Relaxed point defects in Cd4STe3 (I-42m)

Each is one defect in a periodic cell, named by the atoms that it adds and removes. Nearby atoms may have rearranged, and its site needn't be the most stable one. Unless it was free, the lattice is the bulk crystal's, which may come from another functional.

One S vacancy (Cd24S5Te18, charge +2), relaxed in r2SCAN+rVV10:
47
Lattice="3.1771 -9.5312 -6.3282 3.1771 9.5312 -6.3282 9.5312 -3.1771 6.3282" pbc="T T T"
Te 6.421 -3.225 -9.458
Te 9.626 -0.075 -9.438
Te 6.275 3.26 -9.448
Cd 8.019 -1.652 -7.777
Cd 4.702 1.656 -7.778
Cd 4.654 -4.607 -7.749
Te 6.449 -6.308 -6.399
S 3.185 -3.108 -6.338
S 9.495 -3.15 -6.332
Te 6.393 0.032 -6.283
Te 12.679 0.026 -6.235
Te 6.346 6.291 -6.227
Cd 8.084 -4.619 -4.809
Cd 4.687 -1.676 -4.847
Cd 10.931 -1.719 -4.843
Cd 8.103 1.744 -4.825
Cd 4.602 4.543 -4.833
Cd 5.148 -7.566 -4.357
Cd 13.91 -5.15 -4.418
Te 9.536 -6.367 -3.173
Te 6.325 -3.198 -3.168
Te 9.511 -0.004 -3.172
Te 3.229 0.084 -3.201
Te 12.62 3.103 -3.222
Te 6.362 3.164 -3.172
Te 9.461 6.27 -3.212
Te 12.662 -3.108 -3.136
Cd 10.762 -10.754 -1.979
Cd 1.93 -1.95 -1.956
Cd 11.194 -4.86 -1.494
Cd 7.806 -1.483 -1.541
Cd 4.972 1.44 -1.476
Cd 11.261 1.364 -1.492
Cd 7.722 4.92 -1.487
Cd 7.858 -7.806 -1.449
Cd 4.884 -4.864 -1.445
Te 9.476 3.13 -0.157
S 6.36 -6.348 -0.014
Te 9.495 -3.171 -0.032
S 12.708 -0.065 -0.01
S 6.387 -0.028 0.002
Cd 11.264 -7.766 1.425
Cd 7.839 -4.862 1.422
Cd 4.907 -1.476 1.429
Cd 11.189 -1.521 1.431
Cd 7.828 1.498 1.446
Te 9.626 0.086 3.111

One Te vacancy (Cd24S6Te17, charge +2), relaxed in r2SCAN+rVV10:
47
Lattice="3.1771 -9.5312 -6.3282 3.1771 9.5312 -6.3282 9.5312 -3.1771 6.3282" pbc="T T T"
Te 6.297 -3.182 -9.471
Cd 8.457 -2.109 -8.17
Cd 4.257 2.104 -8.185
Cd 4.654 -4.729 -7.795
Te 6.352 -6.416 -6.335
S 9.574 -3.263 -6.291
Te 12.711 -0.055 -6.345
Cd 4.618 -8.096 -4.875
Cd 8.043 -4.737 -4.864
Cd 14.456 -4.62 -4.877
Cd 11.052 -1.746 -4.861
Cd 4.649 4.725 -4.881
Cd 4.241 -2.107 -4.495
Cd 8.469 2.116 -4.482
Te 9.523 -6.365 -3.154
Te 6.409 -3.171 -3.199
Te 9.536 -0.053 -3.184
Te 3.185 0.061 -3.204
Te 6.293 3.17 -3.189
Te 9.502 6.339 -3.171
Te 6.34 -9.475 -3.13
Te 3.248 -6.349 -3.138
Te 12.723 -3.244 -3.142
Cd 11.233 -11.261 -1.534
Cd 11.181 -4.896 -1.468
Cd 1.477 -1.453 -1.533
Cd 7.778 -1.428 -1.473
Cd 4.91 1.431 -1.461
Cd 11.172 1.538 -1.492
Cd 7.866 4.806 -1.49
Cd 7.876 -7.83 -1.448
Cd 4.9 -4.806 -1.45
Te 9.534 -3.126 -0.057
S 12.643 -6.439 -0.041
S 6.434 -6.269 -0.026
Te 3.183 -3.115 -0.002
S 6.358 0.009 0.037
S 12.657 0.077 0.018
Te 9.529 3.18 0.059
Cd 11.193 -7.911 1.488
Cd 7.908 -4.791 1.49
Cd 11.19 -1.453 1.452
Cd 4.878 -1.439 1.524
Cd 7.829 1.467 1.529
Te 9.541 -6.364 3.146
Te 9.533 -0.017 3.163
S 9.535 -3.18 6.285

One Te vacancy (Cd24S6Te17, charge -2), relaxed in r2SCAN+rVV10:
47
Lattice="3.1771 -9.5312 -6.3282 3.1771 9.5312 -6.3282 9.5312 -3.1771 6.3282" pbc="T T T"
Te 6.396 -3.094 -9.486
Cd 4.719 -4.618 -7.824
Cd 8.149 -1.568 -7.825
Cd 5.312 2.225 -7.819
Te 6.389 -6.356 -6.321
S 9.567 -3.12 -6.303
S 9.498 3.13 -6.305
S 3.238 3.178 -6.32
Te 6.342 -0.077 -6.239
Cd 4.019 -7.371 -4.819
Cd 8.012 -4.575 -4.821
Cd 14.423 -4.517 -4.811
Cd 4.674 -1.847 -4.774
Cd 11.109 -1.695 -4.772
Cd 8.13 1.592 -4.802
Cd 4.659 4.708 -4.844
Te 6.049 -9.227 -3.34
Te 9.601 -6.261 -3.166
Te 3.152 -0.05 -3.168
Te 6.386 3.164 -3.183
Te 6.099 -3.526 -3
Te 12.991 -2.882 -3.01
Te 9.484 -0.128 -3.028
Cd 7.744 -7.793 -1.594
Cd 11.137 -11.253 -1.546
Cd 4.223 -5.502 -1.521
Cd 11.415 -4.761 -1.526
Cd 7.65 -1.691 -1.479
Cd 1.349 -1.528 -1.518
Cd 4.869 1.465 -1.515
Cd 11.308 1.459 -1.503
Cd 7.834 4.922 -1.503
S 12.681 -12.643 -0.06
Te 9.45 -9.489 -0.09
S 12.707 -6.391 -0.014
Te 9.537 -3.237 0.021
Te 3.17 -3.137 -0.043
S 6.336 -0.014 0.009
Te 9.592 3.228 -0.013
Cd 11.748 -8.445 1.471
Cd 7.913 -5.075 1.513
Cd 11.27 -1.47 1.46
Cd 4.687 -1.334 1.52
Cd 7.841 1.504 1.461
Te 9.778 -6.637 3.024
Te 6.311 -3.186 3.021
Te 9.544 0.008 3.154

One Te vacancy (Cd24S6Te17, charge -1, atomic moments summing to 0.5 μB), relaxed in r2SCAN+rVV10:
47
Lattice="3.1771 -9.5312 -6.3282 3.1771 9.5312 -6.3282 9.5312 -3.1771 6.3282" pbc="T T T"
Te 6.394 -3.092 -9.486
Cd 5.256 2.171 -7.969
Cd 4.694 -4.615 -7.855
Cd 8.13 -1.585 -7.802
S 9.451 3.13 -6.36
S 3.298 3.174 -6.396
S 3.19 -9.419 -6.323
Te 6.31 -6.346 -6.28
S 3.175 -3.263 -6.299
S 9.551 -3.129 -6.291
Te 6.335 0.01 -6.29
Cd 8.01 -4.592 -4.811
Cd 14.421 -4.527 -4.822
Cd 4.657 -1.791 -4.814
Cd 11.095 -1.709 -4.773
Cd 8.102 1.636 -4.774
Cd 4.641 4.686 -4.827
Cd 4.112 -7.452 -4.67
Te 6.118 -9.283 -3.296
Te 9.598 -6.28 -3.164
Te 3.144 -0.031 -3.175
Te 9.485 -0.107 -3.056
Te 6.345 3.165 -3.137
Te 6.114 -3.455 -3.042
Te 12.952 -2.936 -3.014
Cd 11.2 -11.262 -1.566
Cd 7.797 -7.806 -1.554
Cd 4.311 -5.425 -1.64
Cd 11.386 -4.812 -1.488
Cd 7.672 -1.654 -1.481
Cd 1.369 -1.5 -1.496
Cd 4.823 1.457 -1.469
Cd 11.296 1.467 -1.513
Cd 7.826 4.912 -1.486
Te 3.158 -3.203 -0.067
Te 9.528 -9.522 -0.043
Te 9.537 -3.227 0.008
S 6.324 -0.017 0.01
Te 9.591 3.222 -0.011
Cd 11.31 -1.46 1.403
Cd 7.866 -5.04 1.469
Cd 4.718 -1.395 1.497
Cd 7.841 1.494 1.457
Cd 11.676 -8.377 1.592
Te 9.734 -6.573 3.032
Te 6.318 -3.196 3.053
Te 9.572 -0.004 3.111

One interstitial S atom (Cd24S7Te18, charge -2), relaxed in r2SCAN+rVV10:
49
Lattice="3.1771 -9.5312 -6.3282 3.1771 9.5312 -6.3282 9.5312 -3.1771 6.3282" pbc="T T T"
Te 6.328 -3.194 -9.49
Te 9.516 -0.013 -9.433
Cd 4.643 1.778 -7.858
Cd 7.995 -1.716 -7.805
Cd 4.742 -4.623 -7.633
S 9.501 -3.182 -6.379
Te 6.231 -0.038 -6.4
S 3.254 -9.527 -6.272
S 3.343 3.194 -6.288
Te 6.485 -6.312 -6.241
S 3.23 -3.179 -6.207
Cd 7.947 1.715 -5.031
Cd 4.741 -8.03 -4.851
Cd 11.007 -1.728 -4.928
Cd 4.719 4.643 -4.8
Cd 8.182 -4.635 -4.743
Cd 14.429 -4.529 -4.749
Cd 4.64 -1.657 -4.727
Te 9.464 0.027 -3.501
Te 9.636 -6.488 -3.252
Te 3.217 -6.341 -3.208
Te 3.051 0.055 -3.212
Te 6.441 -3.115 -3.145
Te 12.641 -3.132 -3.109
Te 6.418 3.163 -3.149
Te 12.639 3.053 -3.041
Cd 4.89 -4.8 -1.554
Cd 4.801 1.48 -1.558
Cd 7.864 4.987 -1.562
Cd 7.865 -7.798 -1.516
Cd 11.298 -5.053 -1.509
Cd 1.44 -1.494 -1.518
Cd 11.261 -11.275 -1.423
Cd 7.951 -1.42 -1.442
Cd 11.049 1.363 -1.401
S 6.303 -6.347 -0.099
S 6.151 0.011 -0.063
Te 9.547 -9.52 -0.008
Te 9.519 -3.558 -0.026
Te 3.169 -3.167 -0.011
S 9.505 -0.066 -0.009
Te 9.55 3.482 0.022
Cd 11.076 -1.44 1.396
Cd 7.987 1.354 1.394
Cd 11.19 -7.801 1.528
Cd 7.796 -5.049 1.532
Cd 4.832 -1.433 1.462
Te 6.408 -3.115 3.08
Te 9.619 0.022 3.484

One interstitial S atom (Cd24S7Te18, charge -1, atomic moments summing to 0.7 μB), relaxed in r2SCAN+rVV10:
49
Lattice="3.1771 -9.5312 -6.3282 3.1771 9.5312 -6.3282 9.5312 -3.1771 6.3282" pbc="T T T"
Te 6.358 -3.164 -9.513
Te 9.508 -0.004 -9.455
Cd 4.706 -4.647 -7.801
Cd 8.016 -1.702 -7.8
Cd 4.706 1.756 -7.812
S 9.475 3.13 -6.367
S 3.243 -9.486 -6.327
Te 6.405 -6.303 -6.304
S 3.238 -3.23 -6.274
S 9.511 -3.137 -6.326
Te 6.307 -0.031 -6.325
S 3.36 3.178 -6.263
Cd 4.717 -8.024 -4.852
Cd 7.988 1.694 -4.871
Cd 8.117 -4.631 -4.791
Cd 14.463 -4.497 -4.769
Cd 4.639 -1.703 -4.776
Cd 11.05 -1.741 -4.85
Cd 4.745 4.654 -4.794
Te 9.575 -6.449 -3.252
Te 9.563 0.024 -3.292
Te 3.219 -6.344 -3.19
Te 3.076 0.028 -3.233
Te 6.412 -3.138 -3.137
Te 12.701 -3.146 -3.069
Te 12.673 3.073 -3.068
Te 6.41 3.187 -3.103
Cd 4.773 1.492 -1.569
Cd 11.216 -11.283 -1.481
Cd 7.844 -7.809 -1.514
Cd 11.302 -5.061 -1.528
Cd 4.902 -4.847 -1.512
Cd 1.45 -1.481 -1.522
Cd 7.845 5.027 -1.531
Cd 7.898 -1.497 -1.39
Cd 11.18 1.468 -1.292
S 6.136 0.001 -0.09
Te 9.541 -9.529 -0.004
Te 9.517 -3.559 -0.032
Te 3.17 -3.171 -0.028
S 9.505 -0.038 0
Te 9.552 3.505 0.031
Cd 11.13 -1.519 1.343
Cd 7.849 1.46 1.29
Cd 11.218 -7.817 1.519
Cd 7.788 -5.055 1.538
Cd 4.809 -1.436 1.459
Te 6.374 -3.134 3.06
Te 9.511 0.019 3.283

One interstitial Te atom (Cd24S6Te19, charge -2), loosely relaxed in r2SCAN+rVV10:
49
Lattice="3.1771 -9.5312 -6.3282 3.1771 9.5312 -6.3282 9.5312 -3.1771 6.3282" pbc="T T T"
Te 6.387 -3.194 -9.468
Cd 5.198 1.413 -8.266
Cd 4.59 -4.705 -7.879
Cd 8.01 -1.677 -7.858
S 3.789 2.651 -6.714
Te 6.46 -6.329 -6.418
S 3.211 -3.129 -6.314
S 9.338 -3.044 -6.192
Te 6.486 -0.036 -6.247
Te 6.328 6.334 -6.207
S 3.203 9.33 -6.166
Te 12.527 -0.01 -6.094
Cd 4.789 -8.106 -5.021
Cd 14.208 -4.973 -4.965
Cd 4.404 4.419 -5.03
Cd 4.633 -1.633 -4.828
Cd 8.095 1.791 -4.813
Cd 8.011 -4.685 -4.733
Cd 10.854 -1.741 -4.625
Te 3.429 -6.256 -3.411
Te 6.319 3.313 -3.285
Te 6.379 -9.502 -3.162
Te 9.635 -6.359 -3.18
Te 12.749 -3.278 -3.231
Te 6.352 -3.097 -3.096
Te 3.153 0.03 -3.108
Te 9.475 0.084 -3.06
Te 12.695 3.159 -3.131
Te 12.217 -9.632 -2.567
Cd 7.458 5.359 -1.677
Cd 11.727 0.992 -1.628
Cd 5.001 1.544 -1.601
Cd 7.919 -7.834 -1.509
Cd 4.848 -4.808 -1.44
Cd 11.251 -4.819 -1.437
Cd 1.507 -1.536 -1.444
Cd 7.887 -1.459 -1.364
Cd 10.997 -11.507 -1.028
Te 9.237 3.662 -0.561
S 6.374 -6.351 -0.049
S 6.415 0.139 -0.025
Te 9.497 -3.238 0.124
Te 10.788 1.072 0.975
Cd 8.058 1.706 1.261
Cd 4.915 -1.315 1.392
Cd 11.221 -7.772 1.456
Cd 7.721 -4.91 1.574
Cd 10.862 -1.475 1.921
Te 6.313 -3.01 3.087

One interstitial Te atom (Cd24S6Te19, charge -1, atomic moments summing to 0.6 μB), loosely relaxed in r2SCAN+rVV10:
49
Lattice="3.1771 -9.5312 -6.3282 3.1771 9.5312 -6.3282 9.5312 -3.1771 6.3282" pbc="T T T"
Te 6.3 -3.266 -9.497
Cd 7.904 -1.641 -7.934
Cd 4.556 -4.742 -7.844
Cd 5.059 1.733 -7.649
S 9.278 -3.137 -6.481
Te 6.431 -6.351 -6.417
S 3.191 -3.219 -6.31
S 3.448 3.087 -6.348
Te 6.474 -0.077 -6.155
Te 12.64 -0.091 -6.186
Te 12.152 -5.005 -5.801
Cd 4.804 -8.025 -4.889
Cd 8.08 -4.684 -4.86
Cd 11.11 -2.187 -4.932
Cd 4.606 -1.727 -4.783
Cd 8.27 1.621 -4.788
Cd 4.696 4.647 -4.828
Cd 14.581 -4.414 -4.585
Te 9.659 -0.284 -3.33
Te 3.06 0.079 -3.311
Te 6.396 -9.549 -3.165
Te 3.304 -6.345 -3.221
Te 6.394 -3.187 -3.166
Te 6.405 3.046 -3.249
Te 9.562 -6.389 -3.148
Te 12.878 -2.995 -2.807
Cd 11.498 1.114 -1.793
Cd 7.587 5.022 -1.768
Cd 1.534 -1.474 -1.553
Cd 4.835 1.396 -1.602
Cd 7.913 -7.887 -1.47
Cd 4.965 -4.897 -1.491
Cd 11.307 -4.881 -1.494
Cd 7.896 -1.451 -1.504
Cd 11.058 -11.514 -1.194
Te 3.179 -3.225 -0.058
S 6.253 -0.087 -0.093
S 6.414 -6.392 -0.015
Te 9.562 -3.176 -0.006
S 0.165 -0.058 0.074
Te 10.087 1.733 0.47
Cd 7.859 -4.877 1.444
Cd 4.828 -1.521 1.433
Cd 11.072 -1.161 1.392
Cd 11.243 -7.874 1.482
Cd 7.644 1.123 1.655
Te 9.547 -6.362 3.135
Te 6.352 -3.175 3.073
Te 9.351 -0.294 3.51

Cd in place of one S atom (Cd25S5Te18, charge +2), relaxed in r2SCAN+rVV10:
48
Lattice="3.1771 -9.5312 -6.3282 3.1771 9.5312 -6.3282 9.5312 -3.1771 6.3282" pbc="T T T"
Te 6.4 -3.204 -9.466
Te 9.61 -0.071 -9.434
Te 6.275 3.241 -9.433
Cd 4.628 -4.597 -7.791
Cd 8.021 -1.676 -7.77
Cd 4.667 1.659 -7.763
Te 6.427 -6.297 -6.411
S 3.186 -3.114 -6.338
S 9.524 -3.149 -6.329
Te 6.379 0.021 -6.292
Te 12.692 0.016 -6.229
Te 6.333 6.295 -6.236
Cd 8.081 -4.617 -4.836
Cd 4.688 -1.693 -4.839
Cd 10.943 -1.711 -4.813
Cd 8.088 1.734 -4.838
Cd 4.605 4.56 -4.807
Cd 14.177 -4.874 -4.589
Cd 5.119 -7.588 -4.392
Te 9.517 -6.352 -3.167
Te 6.337 -3.202 -3.17
Te 9.506 0.007 -3.166
Te 3.217 0.051 -3.199
Te 12.636 3.099 -3.224
Te 6.368 3.161 -3.167
Te 9.448 6.303 -3.225
Te 12.672 -3.125 -3.134
Cd 1.788 -1.777 -1.774
Cd 10.963 -10.942 -1.742
Cd 7.868 -7.825 -1.453
Cd 4.878 -4.856 -1.457
Cd 11.207 -4.872 -1.502
Cd 7.819 -1.493 -1.534
Cd 4.942 1.445 -1.492
Cd 11.23 1.383 -1.472
Cd 7.748 4.89 -1.475
Cd 11.817 5.454 -0.937
S 6.351 -6.359 -0.028
Te 9.509 -3.176 -0.026
S 6.378 -0.021 -0.018
S 12.7 -0.042 0.007
Te 9.478 3.124 -0.047
Cd 11.303 -7.798 1.419
Cd 7.818 -4.87 1.409
Cd 11.2 -1.514 1.449
Cd 4.87 -1.434 1.403
Cd 7.774 1.444 1.52
Te 9.594 0.044 3.136

Cd in place of one S atom (Cd25S5Te18, charge +4), relaxed in r2SCAN+rVV10:
48
Lattice="3.1771 -9.5312 -6.3282 3.1771 9.5312 -6.3282 9.5312 -3.1771 6.3282" pbc="T T T"
Te 6.507 -3.177 -9.438
Te 9.688 -0.03 -9.352
Te 6.308 3.283 -9.372
Cd 4.732 -4.527 -7.747
Cd 8.043 -1.6 -7.725
Cd 4.731 1.671 -7.722
Te 6.429 -6.29 -6.369
S 9.513 -3.074 -6.269
S 3.264 -3.027 -6.34
Te 6.424 0.07 -6.245
Te 12.678 0.079 -6.187
S 3.221 3.083 -6.235
Te 6.375 6.218 -6.18
Cd 8.049 -4.569 -4.839
Cd 10.954 -1.682 -4.764
Cd 4.716 -1.596 -4.791
Cd 8.135 1.759 -4.82
Cd 4.622 4.512 -4.734
Cd 5.176 -7.55 -4.296
Cd 13.978 -5.088 -4.303
Te 12.709 2.958 -3.276
Te 9.394 6.385 -3.261
Te 9.555 -6.242 -3.165
Te 6.34 -3.159 -3.161
Te 12.701 -3.048 -3.098
Te 9.51 0.035 -3.132
Te 3.204 0.079 -3.124
Te 6.422 3.148 -3.125
Cd 10.759 -10.653 -1.943
Cd 2.02 -2.041 -1.945
Cd 10.89 4.505 -1.883
Cd 11.25 -4.811 -1.473
Cd 7.825 -1.487 -1.539
Cd 4.943 1.497 -1.455
Cd 7.942 -7.718 -1.44
Cd 4.961 -4.828 -1.441
Cd 11.279 1.217 -1.4
Cd 7.608 4.971 -1.447
S 6.385 -6.339 -0.001
Te 9.547 -3.118 -0.025
S 6.397 -0.003 -0.028
Te 9.452 3.104 0.015
Cd 11.569 -7.95 1.23
Cd 4.669 -1.255 1.232
Cd 7.897 -4.837 1.292
Cd 11.195 -1.522 1.516
Cd 7.631 1.362 1.659
Te 9.651 0.143 3.15

Cd in place of one S atom (Cd25S5Te18, charge -2), relaxed in r2SCAN+rVV10:
48
Lattice="3.1771 -9.5312 -6.3282 3.1771 9.5312 -6.3282 9.5312 -3.1771 6.3282" pbc="T T T"
Te 9.546 -0.039 -9.467
Te 6.406 -3.411 -9.212
Cd 8.206 -1.787 -7.776
Cd 4.7 1.824 -7.827
Cd 4.669 -4.91 -7.593
Te 6.422 -0.022 -6.392
S 3.153 -3.291 -6.27
S 9.507 3.155 -6.346
S 9.635 -3.228 -6.233
Te 6.274 -6.621 -6.069
Cd 4.289 -9.114 -5.088
Cd 8.027 -4.743 -4.913
Cd 4.738 -1.795 -4.946
Cd 4.713 4.764 -4.88
Cd 11.088 -1.702 -4.784
Cd 8.056 1.679 -4.83
Cd 14.78 -4.346 -4.138
Te 3.286 -6.623 -3.382
Te 3.372 0.123 -3.435
Te 9.524 -6.407 -3.162
Te 6.366 -3.243 -3.175
Te 6.427 3.267 -3.178
Te 9.59 0.057 -3.122
Te 12.564 -3.162 -2.881
Cd 4.798 -5.044 -1.605
Cd 7.828 -7.872 -1.456
Cd 7.797 -1.451 -1.537
Cd 4.835 1.646 -1.537
Cd 11.267 1.69 -1.496
Cd 7.973 4.928 -1.469
Cd 11.139 -4.998 -1.349
Cd 1.705 -0.65 -1.319
Cd 11.698 5.756 -0.481
Te 3.029 -3.206 -0.355
S 6.279 0.039 -0.108
Te 9.582 -9.546 0
Te 9.442 -3.169 0.022
S 12.726 0.12 -0.039
Te 9.661 3.352 0.173
Cd 4.599 -1.439 1.185
Cd 7.805 1.529 1.325
Cd 11.234 -1.416 1.366
Cd 7.798 -4.943 1.543
Cd 11.207 -7.881 1.68
Te 6.083 -3.136 2.825
Te 9.547 0.099 3.038
Te 9.666 -6.122 3.255
Cd 7.858 -1.626 4.41

Cd in place of one S atom (Cd25S5Te18, charge -4), relaxed in r2SCAN+rVV10:
48
Lattice="3.1771 -9.5312 -6.3282 3.1771 9.5312 -6.3282 9.5312 -3.1771 6.3282" pbc="T T T"
Cd 5.448 -0.965 -10.615
Te 6.392 -3.332 -9.267
Cd 8.249 -1.721 -7.865
Cd 4.657 1.833 -7.848
Cd 4.683 -4.892 -7.699
Te 6.401 6.156 -6.474
Te 6.42 -0.003 -6.418
Te 12.62 0.041 -6.369
S 3.184 -3.292 -6.312
S 9.643 -3.172 -6.295
S 9.552 3.138 -6.283
Te 6.279 -6.577 -6.116
Cd 3.859 -8.592 -5.585
Cd 8.082 -4.733 -4.982
Cd 4.727 -1.757 -4.964
Cd 11.091 -1.685 -4.778
Cd 8.032 1.687 -4.822
Cd 4.64 4.707 -4.849
Te 3.298 0.044 -3.384
Te 6.116 -9.415 -3.32
Te 3.274 -6.532 -3.303
Te 6.382 -3.25 -3.224
Te 9.479 -6.408 -3.148
Te 9.532 0.026 -3.104
Te 6.402 3.25 -3.144
Te 12.589 -3.199 -2.941
Cd 7.683 -7.945 -1.561
Cd 4.896 -5.074 -1.58
Cd 7.753 -1.489 -1.506
Cd 4.814 1.569 -1.53
Cd 11.221 1.68 -1.503
Cd 8.002 4.977 -1.537
Cd 11.138 -4.997 -1.369
Cd 11.53 -11.105 -1.298
Cd 1.945 -0.899 -0.997
Cd 11.897 5.256 -0.746
S 6.198 -0.052 -0.076
Te 9.435 -3.189 0.037
S 12.663 0.086 -0.028
Te 9.576 3.333 0.143
Cd 7.705 1.536 1.255
Cd 4.624 -1.502 1.461
Cd 11.185 -1.422 1.451
Cd 11.179 -7.925 1.58
Cd 7.747 -4.9 1.613
Te 9.471 0.141 3.001
Te 6.365 -2.947 3.1
Te 9.66 -6.223 3.189

Cd in place of one S atom (Cd25S5Te18, charge -1, atomic moments summing to 0.5 μB), relaxed in r2SCAN+rVV10:
48
Lattice="3.1771 -9.5312 -6.3282 3.1771 9.5312 -6.3282 9.5312 -3.1771 6.3282" pbc="T T T"
Te 9.645 -0.122 -9.355
Te 6.374 3.154 -9.423
Te 6.375 -3.335 -9.24
Cd 8.186 -1.837 -7.708
Cd 4.633 1.796 -7.715
Cd 4.67 -4.897 -7.637
Te 6.421 -0.017 -6.383
S 9.451 3.114 -6.404
S 3.175 -3.271 -6.314
S 3.184 3.332 -6.308
S 9.576 -3.293 -6.17
Te 6.142 -6.676 -6.049
Cd 4.729 -1.77 -4.952
Cd 7.948 -4.82 -4.855
Cd 11.084 -1.719 -4.813
Cd 8.014 1.704 -4.801
Cd 4.706 4.804 -4.845
Cd 4.277 -8.638 -4.442
Cd 14.675 -4.368 -4.239
Te 9.229 6.289 -3.497
Te 3.344 0.111 -3.402
Te 6.364 -3.192 -3.166
Te 9.597 0.063 -3.161
Te 9.514 -6.421 -3.133
Te 6.354 3.246 -3.134
Te 12.575 -3.133 -2.885
Cd 1.359 -1.305 -2.11
Cd 7.834 -1.414 -1.555
Cd 4.779 1.606 -1.462
Cd 7.908 -7.925 -1.377
Cd 11.132 -4.969 -1.363
Cd 4.818 -4.8 -1.445
Cd 11.205 1.638 -1.43
Cd 7.91 4.892 -1.419
Te 2.939 -2.989 -0.253
Te 9.692 -9.821 -0.165
Cd 12.445 6.191 -0.238
S 6.361 0.103 -0.096
Te 9.45 -3.144 0.024
Te 9.771 3.478 0.161
Cd 4.723 -1.354 1.214
Cd 7.875 1.671 1.294
Cd 11.258 -8.059 1.382
Cd 7.726 -4.933 1.389
Cd 11.234 -1.397 1.398
Te 9.479 -6.505 2.9
Te 9.537 0.137 3.002
Cd 8.041 -1.875 4.17

Cd in place of one S atom (Cd25S5Te18, charge -3, atomic moments summing to 0.5 μB), relaxed in r2SCAN+rVV10:
48
Lattice="3.1771 -9.5312 -6.3282 3.1771 9.5312 -6.3282 9.5312 -3.1771 6.3282" pbc="T T T"
Cd 7.134 0.534 -11.227
Te 9.457 -0.003 -9.502
Te 6.375 -3.407 -9.263
Cd 8.176 -1.79 -7.816
Cd 4.676 1.791 -7.844
Cd 4.694 -4.916 -7.6
Te 6.411 -0.028 -6.4
S 3.172 -3.289 -6.28
S 9.627 -3.205 -6.264
S 9.527 3.12 -6.321
Te 6.305 -6.61 -6.068
Cd 8.06 -4.737 -4.931
Cd 4.735 -1.797 -4.934
Cd 4.685 4.744 -4.906
Cd 11.094 -1.698 -4.797
Cd 8.038 1.664 -4.829
Cd 14.631 -4.519 -4.42
Te 3.354 0.108 -3.422
Te 3.252 -6.537 -3.34
Te 6.386 -3.251 -3.178
Te 6.435 3.29 -3.194
Te 9.502 -6.406 -3.138
Te 9.574 0.037 -3.125
Te 12.587 -3.21 -2.947
Cd 11.187 -11.225 -1.771
Cd 4.876 1.653 -1.557
Cd 7.802 -7.926 -1.465
Cd 4.842 -5.032 -1.549
Cd 7.802 -1.471 -1.511
Cd 11.265 1.66 -1.513
Cd 7.979 4.988 -1.514
Cd 11.143 -4.99 -1.347
Cd 2.131 -0.306 -0.888
Cd 12.08 5.527 -0.77
Te 3.01 -3.251 -0.383
S 6.259 0.017 -0.102
S 12.694 0.078 -0.051
Te 9.583 -9.553 -0.011
Te 9.438 -3.191 0.048
Te 9.606 3.332 0.114
Cd 4.528 -1.456 1.186
Cd 7.759 1.545 1.317
Cd 11.198 -1.415 1.411
Cd 7.754 -4.946 1.583
Cd 11.153 -7.826 1.655
Te 6.119 -3.04 2.85
Te 9.522 0.134 3.039
Te 9.631 -6.102 3.293

Cd in place of one Te atom (Cd25S6Te17, charge +2), relaxed in r2SCAN+rVV10:
48
Lattice="3.1771 -9.5312 -6.3282 3.1771 9.5312 -6.3282 9.5312 -3.1771 6.3282" pbc="T T T"
Te 6.297 -3.206 -9.479
Te 9.492 0.041 -9.429
Te 6.42 3.149 -9.437
Cd 4.359 1.979 -8.053
Cd 8.357 -2.028 -8.042
Cd 4.617 -4.748 -7.792
Cd 5.637 -0.727 -7.202
Te 6.345 -6.412 -6.331
S 9.549 -3.274 -6.274
Te 12.718 -0.045 -6.329
Cd 4.621 -8.098 -4.87
Cd 14.44 -4.637 -4.903
Cd 10.999 -1.699 -4.886
Cd 4.688 4.692 -4.902
Cd 8.014 -4.732 -4.825
Cd 4.47 -1.87 -4.762
Cd 8.458 2.134 -4.505
Te 9.505 -6.388 -3.16
Te 12.687 -3.238 -3.174
Te 6.372 -3.139 -3.218
Te 3.202 0.032 -3.226
Te 9.522 -0.027 -3.182
Te 6.292 3.166 -3.173
Te 9.504 6.333 -3.162
Cd 1.492 -1.456 -1.552
Cd 11.228 -11.268 -1.519
Cd 11.177 -4.941 -1.473
Cd 4.883 -4.776 -1.471
Cd 7.768 -1.433 -1.485
Cd 4.886 1.418 -1.465
Cd 11.199 1.52 -1.498
Cd 7.851 4.822 -1.484
Cd 7.859 -7.832 -1.431
Te 9.553 -3.12 -0.079
S 12.636 -6.455 -0.015
S 6.427 -6.239 -0.039
Te 3.18 -3.103 0.005
S 6.338 -0.006 0.038
S 12.667 0.057 0.024
Te 9.521 3.16 0.04
Cd 11.198 -7.914 1.546
Cd 7.919 -4.768 1.472
Cd 11.203 -1.466 1.475
Cd 7.818 1.454 1.515
Cd 4.872 -1.442 1.554
Te 9.529 -6.351 3.148
Te 9.516 -0.032 3.155
S 9.544 -3.19 6.286

Cd in place of one Te atom (Cd25S6Te17, charge -2), relaxed in r2SCAN+rVV10:
48
Lattice="3.1771 -9.5312 -6.3282 3.1771 9.5312 -6.3282 9.5312 -3.1771 6.3282" pbc="T T T"
Te 9.533 -0.085 -9.535
Te 6.306 3.118 -9.486
Te 6.517 -2.965 -9.237
Cd 4.677 -4.615 -7.933
Cd 8.421 -1.413 -7.166
Cd 4.99 2.007 -7.11
Te 6.317 -6.41 -6.401
Cd 6.087 -0.36 -6.425
S 15.825 -3.225 -6.3
Te 12.563 -0.13 -6.344
Te 6.328 6.286 -6.346
S 9.727 -3.376 -6.201
Cd 7.833 1.602 -5.7
Cd 4.353 -1.856 -5.139
Cd 7.968 -4.671 -4.87
Cd 4.634 -8.096 -4.839
Cd 14.398 -4.653 -4.65
Cd 11.033 -1.827 -4.599
Cd 4.58 4.753 -4.633
Te 9.384 0.13 -3.389
Te 6.25 -3.099 -3.307
Te 6.441 3.043 -3.341
Te 9.543 -6.351 -3.245
Te 3.124 -0.096 -3.204
Te 12.677 3.142 -3.181
Te 9.502 6.322 -3.212
Te 12.934 -2.991 -2.905
Cd 7.843 -1.435 -1.66
Cd 7.851 -7.856 -1.603
Cd 4.902 -4.852 -1.618
Cd 11.286 -4.833 -1.617
Cd 11.092 1.427 -1.574
Cd 4.881 1.473 -1.626
Cd 7.814 4.728 -1.573
Cd 11.188 -11.283 -1.477
Cd 1.433 -1.503 -1.465
S 6.459 -6.273 -0.155
S 12.435 -6.608 -0.15
Te 9.525 -3.148 -0.11
S 6.356 -0.014 -0.094
S 12.57 0.204 0.129
Te 9.578 3.201 0.054
Cd 7.866 -4.859 1.436
Cd 4.875 -1.484 1.398
Cd 7.826 1.443 1.413
Cd 11.098 -8.009 1.484
Cd 11.227 -1.5 1.473
Te 9.488 -0.044 3.15
